Relaxed surfaces of Fe8Al3 (R-3m)

Miller indices refer to the conventional cell with roughly a = 4.1 Å, c = 54.9 Å. A slab's termination, or an adsorbate's site, needn't be the most stable one. Unless it was free, the lattice is the bulk crystal's, which may come from another functional.

A (11-20) slab (30 Al and 80 Fe atoms, net moment 202.7 μB), relaxed in r2SCAN+rVV10:
110
Lattice="7.0706 0 0 2.3569 18.3819 0 0 0 22.3045" pbc="T T F"
Al 2.224 0.972 6.789
Al 7.203 17.41 6.789
Fe 2.238 3.442 7.019
Al 4.668 4.132 6.987
Fe 4.635 6.706 7.026
Al 7.057 7.519 7.016
Fe 2.406 8.325 7.014
Fe 7.022 10.057 7.014
Al 2.371 10.863 7.016
Fe 4.792 11.676 7.026
Al 4.759 14.25 6.987
Fe 7.19 14.94 7.019
Fe 4.627 1.545 7.118
Fe 7.077 4.977 7.07
Fe 2.351 13.405 7.07
Fe 4.8 16.837 7.118
Fe 7.001 2.538 7.235
Fe 2.315 5.877 7.241
Fe 4.714 9.191 7.239
Fe 7.113 12.505 7.241
Fe 2.427 15.844 7.235
Fe 0 0 7.392
Fe 3.535 0 8.868
Fe 1.174 1.603 9.078
Fe 3.483 2.553 9.076
Fe 5.843 3.446 9.116
Fe 3.522 5.027 9.096
Fe 5.857 5.884 9.104
Fe 1.139 6.702 9.13
Al 3.517 7.528 9.142
Fe 5.899 8.357 9.114
Fe 1.178 9.191 9.079
Fe 3.528 10.024 9.114
Al 5.91 10.854 9.142
Fe 8.288 11.68 9.13
Fe 3.571 12.497 9.104
Fe 5.906 13.355 9.096
Fe 3.585 14.936 9.116
Fe 5.944 15.829 9.076
Fe 8.254 16.778 9.078
Al 1.165 4.175 9.167
Al 8.262 14.207 9.167
Al 5.819 1.007 9.253
Al 3.609 17.375 9.253
Fe 0 0 11.152
Al 2.369 0.774 11.152
Fe 4.568 1.785 11.152
Fe 7.034 2.515 11.152
Fe 2.342 3.299 11.152
Al 4.655 4.23 11.152
Fe 7.021 5.033 11.152
Fe 2.334 5.84 11.152
Fe 4.693 6.699 11.152
Al 7.04 7.531 11.152
Fe 2.324 8.361 11.152
Fe 4.714 9.191 11.152
Fe 7.103 10.021 11.152
Al 2.388 10.851 11.152
Fe 4.734 11.683 11.152
Fe 7.094 12.542 11.152
Fe 2.407 13.349 11.152
Al 4.773 14.152 11.152
Fe 7.086 15.083 11.152
Fe 2.393 15.867 11.152
Fe 4.859 16.597 11.152
Al 7.058 17.608 11.152
Al 5.819 1.007 13.052
Al 1.165 4.175 13.137
Al 8.262 14.207 13.137
Al 3.609 17.375 13.052
Fe 1.174 1.603 13.226
Fe 3.483 2.553 13.229
Fe 5.843 3.446 13.189
Fe 3.522 5.027 13.208
Fe 5.857 5.884 13.2
Fe 1.139 6.702 13.175
Al 3.517 7.528 13.163
Fe 5.899 8.357 13.191
Fe 1.178 9.191 13.225
Fe 3.528 10.024 13.191
Al 5.91 10.854 13.163
Fe 8.288 11.68 13.175
Fe 3.571 12.497 13.2
Fe 5.906 13.355 13.208
Fe 3.585 14.936 13.189
Fe 5.944 15.829 13.229
Fe 8.254 16.778 13.226
Fe 3.535 0 13.437
Fe 0 0 14.912
Fe 7.001 2.538 15.07
Fe 2.315 5.877 15.063
Fe 4.714 9.191 15.065
Fe 7.113 12.505 15.063
Fe 2.427 15.844 15.07
Fe 4.627 1.545 15.186
Fe 7.077 4.977 15.235
Fe 2.351 13.405 15.235
Fe 4.8 16.837 15.186
Fe 2.238 3.442 15.286
Al 4.668 4.132 15.317
Fe 4.635 6.706 15.279
Al 7.057 7.519 15.288
Fe 2.406 8.325 15.29
Fe 7.022 10.057 15.29
Al 2.371 10.863 15.288
Fe 4.792 11.676 15.279
Al 4.759 14.25 15.317
Fe 7.19 14.94 15.286
Al 2.224 0.972 15.516
Al 7.203 17.41 15.516

A (1 0 -1 22) slab (30 Al and 80 Fe atoms, net moment 202.7 μB), relaxed in r2SCAN+rVV10:
110
Lattice="4.0822 0 0 0 31.781 0 0 0 22.419" pbc="T T F"
Al 0 21.778 6.897
Al 0 13.019 7.037
Fe 2.041 17.253 7.041
Al 0 18.719 6.957
Fe 2.041 0.049 7.137
Al 0 1.548 7.124
Fe 2.041 3.053 7.12
Fe 2.041 5.778 7.098
Al 0 7.285 7.079
Fe 2.041 8.793 7.078
Fe 2.041 11.517 7.063
Fe 2.041 14.522 7.051
Fe 2.041 20.234 7.094
Fe 2.041 26.139 7.081
Al 0 27.615 7.1
Fe 2.041 29.106 7.142
Fe 2.041 23.262 7.188
Fe 0 4.417 7.342
Fe 0 10.158 7.301
Fe 0 15.892 7.261
Fe 0 24.733 7.266
Fe 0 30.47 7.373
Fe 0 20.203 9.013
Fe 2.041 13.032 9.124
Fe 0 14.442 9.145
Fe 0 17.351 9.124
Fe 2.041 18.758 9.111
Fe 0 23.165 9.098
Al 2.041 24.739 9.146
Fe 2.041 1.559 9.206
Fe 0 2.972 9.228
Al 2.041 4.434 9.242
Fe 0 5.888 9.201
Fe 2.041 7.302 9.156
Fe 0 8.713 9.181
Al 2.041 10.169 9.205
Fe 0 11.624 9.164
Al 2.041 15.898 9.178
Al 2.041 21.642 9.173
Fe 0 26.159 9.199
Fe 2.041 27.581 9.2
Fe 0 29.016 9.237
Fe 0 0.148 9.251
Al 2.041 30.47 9.277
Al 0 18.789 11.131
Fe 0 21.668 11.115
Fe 2.041 23.153 11.13
Fe 0 4.447 11.248
Fe 2.041 5.907 11.234
Al 0 7.316 11.225
Fe 2.041 8.727 11.216
Fe 0 10.18 11.209
Fe 2.041 11.633 11.203
Al 0 13.044 11.194
Fe 2.041 14.453 11.185
Fe 0 15.913 11.171
Fe 2.041 17.367 11.168
Fe 2.041 20.197 11.158
Al 0 24.575 11.199
Fe 2.041 26.07 11.209
Al 0 27.566 11.22
Fe 2.041 0.163 11.261
Al 0 1.57 11.288
Fe 2.041 2.993 11.251
Fe 2.041 28.988 11.289
Fe 0 30.473 11.304
Al 2.041 21.671 13.142
Al 2.041 4.462 13.241
Al 2.041 10.191 13.214
Fe 0 11.647 13.238
Fe 0 14.471 13.218
Al 2.041 15.926 13.177
Fe 0 17.388 13.191
Fe 2.041 18.8 13.213
Fe 0 20.212 13.168
Fe 0 23.125 13.182
Fe 2.041 24.56 13.219
Fe 0 25.982 13.22
Al 2.041 30.499 13.246
Fe 2.041 1.602 13.308
Fe 0 3.009 13.295
Fe 0 5.918 13.274
Fe 2.041 7.328 13.295
Fe 0 8.736 13.255
Fe 2.041 13.058 13.263
Al 2.041 27.402 13.273
Fe 0 28.976 13.321
Fe 0 0.156 13.406
Fe 0 21.671 15.046
Fe 0 10.202 15.118
Fe 0 15.943 15.077
Fe 0 4.467 15.158
Fe 0 27.408 15.152
Fe 2.041 28.879 15.231
Fe 2.041 0.126 15.325
Fe 2.041 11.566 15.341
Al 0 13.075 15.34
Fe 2.041 14.582 15.321
Fe 2.041 17.307 15.299
Al 0 18.812 15.295
Fe 2.041 20.311 15.282
Fe 2.041 23.035 15.277
Al 0 24.526 15.319
Fe 2.041 26.002 15.338
Fe 2.041 3.107 15.378
Fe 2.041 5.838 15.368
Al 0 7.341 15.382
Fe 2.041 8.842 15.356
Al 0 1.641 15.462
Al 0 30.363 15.522

A (0001) slab (12 Al and 32 Fe atoms, net moment 79.1 μB), relaxed in r2SCAN+rVV10:
44
Lattice="4.0822 0 0 0 7.0706 0 0 0 32.5219" pbc="T T F"
Fe 0 6.874 7.46
Al 2.041 5.362 7.722
Al 0 2.328 7.983
Fe 2.041 0.834 8.669
Fe 0 4.691 8.838
Fe 2.041 3.318 9.496
Fe 0 6.954 9.81
Fe 2.041 5.698 10.362
Fe 0 2.26 10.457
Al 2.041 1.008 11.251
Al 0 4.611 11.329
Fe 2.041 3.402 12.019
Fe 0 6.967 12.207
Fe 0 2.269 12.925
Fe 2.041 5.779 12.944
Fe 2.041 1.086 13.761
Fe 0 4.654 13.793
Al 2.041 3.475 14.531
Al 0 7.019 14.658
Fe 0 2.344 15.396
Fe 2.041 5.843 15.459
Fe 2.041 1.178 16.261
Fe 0 4.714 16.261
Fe 0 0.013 17.125
Fe 2.041 3.584 17.063
Al 0 2.408 17.863
Al 2.041 5.952 17.991
Fe 0 4.773 18.729
Fe 2.041 1.271 18.76
Fe 0 0.088 19.597
Fe 2.041 3.649 19.578
Fe 0 2.461 20.314
Fe 2.041 6.026 20.503
Al 0 4.817 21.192
Al 2.041 1.349 21.271
Fe 0 0.097 22.064
Fe 2.041 3.729 22.16
Fe 0 2.473 22.712
Fe 2.041 6.11 23.026
Fe 0 4.737 23.684
Fe 2.041 1.523 23.853
Al 0 0.029 24.539
Al 2.041 4.065 24.8
Fe 0 2.553 25.062

A (0 1 -1 11) slab (24 Al and 64 Fe atoms, net moment 163.4 μB), relaxed in r2SCAN+rVV10 with the first 44 atoms held:
88
Lattice="4.0822 0 0 2.0411 22.4928 0 0 0 24.3059" pbc="T T F"
Fe 4.082 0.054 9.974
Fe 2.041 2.077 9.959
Fe 4.082 4.156 9.983
Fe 2.041 6.193 9.978
Fe 4.082 8.231 9.973
Fe 2.041 10.309 9.996
Fe 4.082 12.333 9.981
Fe 2.041 14.379 9.982
Fe 4.082 16.42 9.98
Fe 2.041 18.459 9.976
Fe 4.082 20.501 9.973
Al 2.041 0.054 11.416
Fe 4.082 2.108 11.422
Al 2.041 4.102 11.387
Fe 2.041 8.242 11.422
Al 4.082 10.295 11.428
Fe 2.041 12.336 11.426
Al 4.082 14.378 11.423
Fe 2.041 16.421 11.422
Al 4.082 18.464 11.421
Fe 2.041 20.506 11.419
Al 4.082 6.247 11.458
Fe 4.082 0.04 12.848
Fe 2.041 2.118 12.872
Fe 4.082 4.156 12.867
Fe 2.041 6.194 12.862
Fe 4.082 8.272 12.885
Fe 2.041 10.295 12.87
Fe 4.082 12.341 12.871
Fe 2.041 14.383 12.869
Fe 4.082 16.422 12.865
Fe 2.041 18.463 12.863
Fe 4.082 20.509 12.863
Fe 2.041 0.07 14.312
Al 4.082 2.065 14.276
Al 2.041 4.21 14.347
Fe 4.082 6.204 14.311
Al 2.041 8.257 14.317
Fe 4.082 10.299 14.315
Al 2.041 12.34 14.313
Fe 4.082 14.384 14.311
Al 2.041 16.427 14.31
Fe 4.082 18.469 14.308
Al 2.041 20.51 14.306
Fe 2.041 2.14 7.033
Fe 4.082 4.056 7.018
Fe 2.041 5.796 6.96
Fe 4.082 8.611 7.004
Fe 2.041 10.332 7.043
Fe 4.082 12.409 7.049
Fe 2.041 14.341 7.03
Fe 2.041 18.378 7.027
Fe 4.082 20.609 7.045
Fe 2.041 22.48 7.033
Fe 4.082 16.484 7.053
Al 4.082 6.214 8.387
Al 2.041 8.203 8.446
Fe 2.041 0.065 8.543
Fe 4.082 14.392 8.547
Fe 4.082 18.473 8.538
Al 2.041 20.461 8.546
Al 4.082 2.057 8.557
Fe 2.041 4.087 8.585
Fe 4.082 10.354 8.59
Al 2.041 12.345 8.576
Al 2.041 16.389 8.564
Fe 4.082 0.04 15.772
Fe 2.041 2.128 15.771
Fe 4.082 4.153 15.767
Fe 2.041 6.237 15.777
Fe 4.082 8.254 15.771
Fe 2.041 10.304 15.77
Fe 4.082 12.346 15.768
Fe 2.041 14.387 15.765
Fe 4.082 16.429 15.765
Fe 2.041 18.462 15.757
Fe 4.082 20.508 15.752
Fe 2.041 4.189 17.038
Fe 2.041 20.507 17.037
Al 2.041 0.042 17.114
Al 4.082 2.145 17.143
Al 4.082 6.209 17.136
Fe 2.041 8.269 17.058
Al 4.082 10.302 17.139
Fe 2.041 12.346 17.053
Al 4.082 14.387 17.141
Fe 2.041 16.427 17.05
Al 4.082 18.472 17.133

A (1 0 -1 19) slab (30 Al and 80 Fe atoms, net moment 202.8 μB), relaxed in r2SCAN+rVV10 with the first 42 atoms held:
110
Lattice="4.0822 0 0 -2.0411 28.9693 0 0 0 25.2558" pbc="T T F"
Fe 0 19.684 10.54
Al 2.041 21.164 10.594
Fe 0 22.561 10.75
Fe 2.041 24.007 10.846
Fe 0 25.469 10.923
Al 2.041 26.896 11.042
Fe 0 28.334 11.147
Fe 0 0.806 11.249
Fe 2.041 2.248 11.35
Al 0 3.685 11.456
Fe 2.041 5.127 11.557
Fe 0 6.566 11.661
Fe 2.041 8.005 11.766
Al 0 9.447 11.867
Fe 2.041 10.884 11.973
Fe 0 12.326 12.074
Fe 2.041 13.767 12.176
Al 0 15.205 12.281
Fe 2.041 16.632 12.4
Fe 0 18.094 12.477
Fe 2.041 19.54 12.572
Al 0 20.937 12.728
Fe 2.041 22.417 12.783
Al 0 23.897 12.838
Fe 2.041 25.293 12.994
Fe 0 26.74 13.089
Fe 2.041 28.201 13.166
Al 2.041 0.659 13.285
Fe 0 2.097 13.39
Fe 2.041 3.538 13.492
Fe 0 4.98 13.593
Al 2.041 6.418 13.699
Fe 0 7.86 13.8
Fe 2.041 9.298 13.905
Fe 0 10.737 14.009
Al 2.041 12.179 14.11
Fe 0 13.617 14.216
Fe 2.041 15.059 14.317
Fe 0 16.499 14.419
Al 2.041 17.938 14.524
Fe 0 19.365 14.643
Fe 2.041 20.826 14.72
Fe 0 28.613 7.197
Fe 0 1.186 7.344
Fe 2.041 2.505 7.271
Al 0 3.992 7.334
Fe 2.041 5.501 7.452
Fe 2.041 8.236 7.651
Al 0 9.74 7.742
Fe 0 6.853 7.766
Fe 2.041 11.243 7.869
Fe 2.041 13.976 8.07
Al 0 15.432 8.101
Fe 0 12.601 8.184
Al 0 18.444 8.221
Fe 2.041 16.91 8.335
Fe 2.041 19.883 8.495
Fe 2.041 22.72 8.64
Fe 0 21.292 8.739
Al 0 24.176 8.736
Fe 2.041 25.648 8.827
Fe 2.041 28.351 8.892
Fe 0 27.003 9.12
Al 2.041 0.951 9.275
Fe 0 2.423 9.332
Fe 2.041 3.842 9.413
Fe 0 5.259 9.533
Al 2.041 6.713 9.658
Fe 0 8.174 9.742
Fe 2.041 9.592 9.823
Fe 0 11.007 9.946
Al 2.041 12.463 10.079
Fe 0 13.921 10.161
Fe 2.041 15.327 10.254
Fe 0 16.779 10.264
Al 2.041 18.207 10.486
Fe 0 22.235 14.805
Al 2.041 23.632 14.923
Fe 0 25.165 15.049
Al 2.041 26.647 15.068
Fe 0 0.536 15.314
Fe 0 28.062 15.303
Fe 2.041 1.938 15.412
Al 0 3.396 15.492
Fe 2.041 4.854 15.622
Fe 0 6.264 15.743
Fe 2.041 7.679 15.822
Al 0 9.134 15.902
Fe 2.041 10.584 15.992
Fe 0 12.055 16.172
Fe 2.041 13.529 16.232
Fe 0 17.789 16.411
Al 0 14.9 16.457
Fe 2.041 16.356 16.492
Fe 2.041 19.168 16.712
Al 0 20.661 16.827
Fe 0 23.532 16.814
Fe 2.041 22.137 16.929
Fe 2.041 24.956 16.995
Fe 2.041 27.914 17.236
Fe 2.041 3.26 17.387
Al 0 26.392 17.358
Al 2.041 0.427 17.474
Fe 0 1.885 17.501
Fe 0 4.62 17.701
Al 2.041 6.115 17.828
Fe 2.041 9.005 17.779
Fe 0 7.613 17.906
Fe 0 10.324 18.121
Al 2.041 11.862 18.059

A (1 0 -1 16) slab (30 Al and 80 Fe atoms, net moment 201.9 μB), relaxed in r2SCAN+rVV10:
110
Lattice="4.0822 0 0 0 26.3326 0 0 0 27.6007" pbc="T T F"
Fe 0 1.925 7.27
Fe 2.041 3.383 7.667
Al 0 4.813 7.701
Fe 2.041 6.275 7.957
Al 2.041 24.883 7.994
Fe 0 7.582 8.361
Fe 2.041 8.943 8.361
Fe 0 23.522 8.437
Al 0 10.415 8.505
Al 2.041 1.207 8.722
Fe 2.041 11.877 8.751
Fe 0 25.996 8.8
Fe 0 13.181 9.134
Fe 2.041 14.536 9.101
Al 0 16.004 9.246
Fe 0 2.836 9.392
Fe 2.041 17.453 9.486
Fe 2.041 4.52 9.76
Fe 2.041 20.106 9.8
Fe 0 18.747 9.887
Fe 0 5.88 10.009
Fe 2.041 23.078 9.99
Al 0 21.562 10.056
Al 2.041 7.289 10.295
Fe 0 8.748 10.428
Fe 2.041 25.755 10.535
Fe 2.041 10.139 10.623
Fe 0 24.394 10.65
Fe 0 11.512 10.808
Al 0 0.841 10.997
Fe 2.041 2.429 11.05
Al 2.041 12.928 11.062
Fe 0 14.357 11.187
Fe 2.041 15.716 11.368
Al 0 3.987 11.556
Fe 0 17.077 11.566
Al 2.041 18.502 11.78
Fe 0 19.922 11.948
Fe 2.041 21.298 12.049
Fe 2.041 5.489 12.055
Fe 0 7.029 12.235
Fe 0 22.653 12.341
Al 2.041 24.068 12.427
Fe 2.041 8.472 12.461
Al 0 9.849 12.643
Fe 0 25.483 12.796
Fe 2.041 0.603 12.869
Fe 2.041 11.254 12.912
Fe 0 12.671 13.043
Fe 0 2.013 13.13
Fe 2.041 14.056 13.293
Al 2.041 3.402 13.425
Al 0 15.443 13.418
Fe 2.041 16.812 13.624
Fe 0 5.063 13.8
Fe 0 18.229 13.8
Fe 2.041 19.646 13.977
Al 2.041 6.723 14.176
Al 0 21.015 14.183
Fe 2.041 22.402 14.308
Fe 0 8.112 14.47
Fe 0 23.787 14.558
Fe 2.041 9.523 14.732
Fe 2.041 25.204 14.689
Fe 0 10.975 14.805
Al 0 0.277 14.958
Fe 2.041 1.654 15.139
Al 2.041 12.39 15.173
Fe 0 13.805 15.26
Fe 0 3.096 15.365
Fe 2.041 4.637 15.546
Fe 2.041 15.16 15.552
Fe 0 16.536 15.653
Al 2.041 17.956 15.821
Al 0 6.138 16.044
Fe 0 19.382 16.035
Fe 2.041 20.742 16.233
Fe 0 22.102 16.414
Al 2.041 23.53 16.539
Fe 2.041 7.697 16.55
Al 0 9.284 16.604
Fe 0 24.946 16.793
Fe 0 12.064 16.951
Fe 2.041 26.319 16.977
Fe 2.041 10.703 17.066
Fe 0 1.378 17.173
Al 2.041 2.836 17.306
Al 0 14.896 17.545
Fe 0 4.245 17.592
Fe 2.041 13.38 17.611
Fe 0 17.711 17.714
Fe 2.041 5.605 17.84
Fe 2.041 16.352 17.801
Fe 2.041 19.006 18.115
Fe 0 7.289 18.209
Al 0 20.454 18.355
Fe 2.041 21.922 18.5
Fe 0 23.278 18.467
Fe 0 10.462 18.801
Fe 2.041 24.581 18.849
Al 2.041 8.919 18.879
Al 0 26.043 19.096
Fe 2.041 1.183 19.24
Fe 0 2.544 19.24
Fe 0 12.937 19.164
Fe 2.041 3.85 19.644
Al 2.041 11.575 19.606
Al 0 5.312 19.9
Fe 2.041 6.743 19.934
Fe 0 8.2 20.331

A (1 0 -1 19) slab (30 Al and 80 Fe atoms, net moment 202.9 μB), relaxed in r2SCAN+rVV10 with the first 42 atoms held:
110
Lattice="4.0822 0 0 -2.0411 28.9693 0 0 0 25.2499" pbc="T T F"
Al 2.041 24.757 10.585
Fe 0 26.237 10.64
Al 2.041 27.717 10.695
Fe 2.041 0.144 10.851
Fe 0 1.59 10.946
Fe 2.041 3.052 11.023
Al 0 4.479 11.142
Fe 2.041 5.917 11.247
Fe 0 7.358 11.35
Fe 2.041 8.8 11.45
Al 0 10.238 11.557
Fe 2.041 11.68 11.657
Fe 0 13.118 11.762
Fe 2.041 14.557 11.867
Al 0 15.999 11.967
Fe 2.041 17.437 12.073
Fe 0 18.879 12.174
Fe 2.041 20.319 12.276
Al 0 21.758 12.381
Fe 2.041 23.185 12.5
Fe 0 24.647 12.577
Fe 2.041 26.093 12.673
Al 0 27.49 12.829
Fe 0 0 12.883
Al 2.041 1.48 12.938
Fe 0 2.877 13.094
Fe 2.041 4.323 13.19
Fe 0 5.784 13.266
Al 2.041 7.211 13.385
Fe 0 8.65 13.49
Fe 2.041 10.09 13.593
Fe 0 11.533 13.693
Al 2.041 12.97 13.8
Fe 0 14.412 13.9
Fe 2.041 15.851 14.005
Fe 0 17.29 14.11
Al 2.041 18.732 14.21
Fe 0 20.169 14.317
Fe 2.041 21.611 14.417
Fe 0 23.052 14.52
Al 2.041 24.49 14.625
Fe 0 25.917 14.744
Fe 2.041 6.335 7.13
Al 0 4.792 7.197
Fe 2.041 9.045 7.35
Al 0 10.548 7.43
Fe 0 7.653 7.478
Fe 2.041 12.049 7.545
Fe 2.041 14.785 7.739
Al 0 16.292 7.841
Fe 0 13.401 7.868
Fe 2.041 17.796 7.968
Fe 2.041 20.527 8.165
Al 0 21.984 8.196
Fe 0 19.154 8.283
Al 0 25 8.326
Fe 2.041 23.46 8.434
Fe 2.041 26.436 8.598
Fe 0 0.334 8.752
Al 2.041 1.76 8.779
Fe 0 27.849 8.835
Fe 0 3.119 9.025
Fe 2.041 4.596 9.08
Fe 0 6.072 9.26
Al 2.041 7.523 9.354
Fe 0 8.982 9.431
Fe 2.041 10.399 9.507
Fe 0 11.81 9.632
Al 2.041 13.269 9.756
Fe 0 14.727 9.837
Fe 2.041 16.141 9.916
Fe 0 17.557 10.046
Al 2.041 19.016 10.175
Fe 0 20.475 10.26
Fe 2.041 21.88 10.351
Fe 0 23.33 10.363
Fe 2.041 27.358 14.844
Fe 0 28.781 14.908
Al 0 1.212 15.027
Fe 2.041 2.748 15.15
Al 0 4.227 15.164
Fe 2.041 5.641 15.405
Fe 0 7.084 15.408
Fe 2.041 8.489 15.506
Al 0 9.95 15.59
Fe 2.041 11.403 15.72
Fe 0 12.819 15.837
Fe 2.041 14.236 15.922
Al 0 15.705 15.979
Fe 0 18.623 16.129
Fe 2.041 17.276 16.353
Fe 2.041 19.965 16.438
Al 0 21.448 16.508
Fe 0 24.343 16.509
Fe 2.041 22.938 16.608
Fe 2.041 25.708 16.829
Fe 2.041 1.114 16.914
Al 0 27.21 16.935
Fe 2.041 28.685 17.038
Fe 0 2.54 17.098
Fe 0 5.498 17.332
Al 2.041 3.975 17.46
Fe 2.041 9.805 17.486
Al 2.041 6.977 17.574
Fe 0 8.427 17.588
Fe 0 11.166 17.796
Al 2.041 12.669 17.924
Fe 2.041 15.477 17.908
Fe 0 14.155 17.985
Fe 0 17.016 18.056

A (1 0 -1 16) slab (30 Al and 80 Fe atoms, net moment 202.2 μB), relaxed in r2SCAN+rVV10:
110
Lattice="4.0822 0 0 0 26.3326 0 0 0 26.7183" pbc="T T F"
Al 0 15.58 7.331
Fe 2.041 17.176 7.332
Fe 0 5.453 7.712
Fe 2.041 19.904 7.744
Fe 0 18.491 7.756
Fe 2.041 7.092 7.863
Al 2.041 9.816 7.873
Al 0 21.446 7.905
Fe 2.041 22.993 8.135
Fe 0 8.476 8.199
Al 2.041 12.637 8.205
Fe 0 24.356 8.53
Fe 2.041 25.762 8.546
Fe 0 11.146 8.612
Al 0 0.943 8.764
Fe 2.041 2.425 8.954
Fe 0 13.725 9.059
Fe 2.041 15.38 9.112
Fe 2.041 5.095 9.284
Fe 0 3.7 9.447
Fe 0 16.783 9.434
Al 2.041 18.234 9.646
Fe 0 19.717 9.763
Al 0 6.578 9.9
Fe 2.041 21.181 9.933
Fe 2.041 8.049 10.006
Fe 0 22.625 10.132
Fe 2.041 10.748 10.302
Fe 0 9.355 10.424
Al 2.041 24.076 10.429
Fe 0 25.528 10.591
Fe 2.041 13.514 10.712
Fe 2.041 0.605 10.803
Al 0 12.054 10.92
Fe 0 1.973 11.086
Al 0 15.024 11.163
Al 2.041 3.424 11.293
Fe 2.041 16.487 11.437
Fe 0 4.8 11.617
Fe 0 17.994 11.592
Fe 2.041 6.202 11.802
Fe 2.041 19.49 11.777
Al 0 20.909 11.903
Fe 0 7.594 12.129
Fe 2.041 22.309 12.175
Al 2.041 9.036 12.277
Fe 0 23.761 12.356
Fe 0 10.382 12.653
Fe 2.041 11.837 12.709
Fe 2.041 25.183 12.662
Al 0 0.253 12.842
Fe 0 13.241 13.012
Fe 2.041 1.65 13.109
Al 2.041 14.621 13.13
Fe 0 3.041 13.359
Fe 0 16.207 13.359
Fe 2.041 4.431 13.609
Al 2.041 17.793 13.589
Fe 0 19.173 13.706
Al 0 5.828 13.876
Fe 2.041 20.577 14.01
Fe 2.041 7.231 14.056
Fe 0 22.032 14.065
Fe 0 8.653 14.363
Al 2.041 23.378 14.441
Fe 2.041 10.104 14.544
Fe 0 24.82 14.589
Al 0 11.505 14.815
Fe 2.041 12.924 14.941
Fe 2.041 26.212 14.917
Fe 0 1.281 15.102
Fe 0 14.42 15.127
Fe 2.041 15.927 15.281
Al 2.041 2.657 15.425
Fe 0 4.108 15.632
Al 0 17.39 15.555
Al 0 20.36 15.798
Fe 2.041 5.476 15.916
Fe 2.041 18.9 16.006
Fe 0 6.886 16.127
Al 2.041 8.337 16.289
Fe 0 23.059 16.294
Fe 2.041 21.665 16.416
Fe 0 9.789 16.586
Fe 2.041 24.365 16.712
Fe 2.041 11.233 16.786
Al 0 25.836 16.819
Fe 0 12.697 16.955
Al 2.041 14.18 17.073
Fe 0 2.381 17.271
Fe 0 15.631 17.284
Fe 2.041 0.986 17.434
Fe 2.041 17.034 17.606
Fe 0 18.689 17.659
Fe 2.041 3.656 17.765
Al 0 5.138 17.955
Fe 0 21.268 18.107
Fe 2.041 6.652 18.172
Fe 0 8.057 18.188
Al 2.041 19.777 18.514
Fe 0 23.938 18.519
Fe 2.041 9.421 18.583
Al 0 10.968 18.814
Al 2.041 22.598 18.845
Fe 2.041 25.322 18.855
Fe 0 0.628 19.006
Fe 2.041 12.51 18.974
Fe 0 13.923 18.962
Fe 2.041 15.238 19.386
Al 0 16.834 19.387

A (0 1 -1 20) slab (30 Al and 80 Fe atoms, net moment 204.7 μB), relaxed in r2SCAN+rVV10:
110
Lattice="4.0822 0 0 0 29.8895 0 0 0 24.8222" pbc="T T F"
Fe 0 23.272 7.081
Fe 0 7.738 7.223
Al 2.041 18.472 7.345
Fe 2.041 3.978 7.37
Al 0 29.064 7.433
Fe 2.041 24.792 7.648
Al 2.041 9.545 7.692
Fe 0 14.506 7.699
Fe 0 20.328 7.936
Fe 0 5.388 7.956
Fe 2.041 0.978 8.12
Fe 0 26.608 8.136
Fe 2.041 16.05 8.191
Al 2.041 22.269 8.218
Fe 0 11.52 8.281
Fe 2.041 7.133 8.405
Al 0 2.925 8.518
Al 2.041 13.368 8.473
Fe 0 17.976 8.579
Fe 2.041 28.429 8.654
Fe 0 9.193 9.026
Fe 0 24.346 9.141
Fe 2.041 19.978 9.246
Fe 0 0.584 9.375
Fe 2.041 4.951 9.482
Fe 2.041 11.157 9.54
Al 0 15.838 9.689
Fe 0 21.902 9.724
Al 2.041 26.199 9.715
Fe 2.041 2.52 9.973
Al 0 6.89 9.966
Fe 0 13.264 9.988
Fe 2.041 17.615 10.124
Fe 0 28.096 10.186
Fe 2.041 23.793 10.362
Fe 2.041 8.81 10.454
Al 0 19.552 10.624
Al 2.041 0.099 10.708
Fe 0 4.47 10.694
Fe 2.041 15.107 10.707
Al 0 10.778 10.889
Fe 0 25.805 11.109
Fe 2.041 21.476 11.187
Fe 0 2.053 11.332
Fe 2.041 6.505 11.375
Al 2.041 12.761 11.48
Fe 0 17.262 11.567
Al 0 23.369 11.734
Fe 2.041 27.704 11.657
Fe 0 8.473 11.898
Al 2.041 4.078 12.041
Fe 0 14.7 12.118
Fe 2.041 19.143 12.082
Fe 0 29.598 12.17
Fe 2.041 10.375 12.411
Fe 2.041 25.32 12.411
Fe 2.041 1.608 12.74
Fe 0 6.051 12.704
Fe 0 21.043 12.652
Al 2.041 16.673 12.781
Fe 0 12.278 12.924
Al 0 27.272 13.089
Fe 2.041 22.936 13.165
Fe 0 3.489 13.255
Al 2.041 7.99 13.342
Fe 2.041 14.246 13.447
Fe 0 18.698 13.49
Fe 2.041 29.164 13.635
Fe 0 24.836 13.713
Al 0 9.973 13.933
Fe 2.041 5.644 14.115
Fe 0 16.281 14.128
Al 2.041 20.652 14.114
Al 0 1.199 14.198
Fe 2.041 11.941 14.369
Fe 2.041 26.847 14.46
Fe 0 22.545 14.636
Fe 2.041 3.136 14.698
Fe 0 7.487 14.834
Fe 2.041 18.231 14.849
Al 0 13.861 14.857
Al 0 4.913 15.133
Al 2.041 24.442 15.107
Fe 0 28.738 15.098
Fe 2.041 9.594 15.282
Fe 2.041 15.8 15.341
Fe 0 20.167 15.448
Fe 2.041 0.773 15.576
Fe 0 26.295 15.681
Fe 0 11.558 15.796
Fe 0 2.775 16.244
Fe 2.041 22.212 16.168
Al 2.041 7.383 16.349
Al 0 17.826 16.305
Fe 2.041 13.618 16.418
Fe 0 9.231 16.541
Fe 2.041 4.701 16.631
Al 2.041 28.372 16.604
Fe 2.041 19.773 16.703
Fe 0 24.033 16.686
Fe 0 0.423 16.886
Fe 0 15.363 16.867
Fe 0 6.245 17.124
Al 2.041 11.206 17.13
Fe 2.041 25.848 17.174
Al 0 21.577 17.389
Al 2.041 2.279 17.477
Fe 2.041 16.773 17.453
Fe 0 13.013 17.599
Fe 0 27.369 17.741
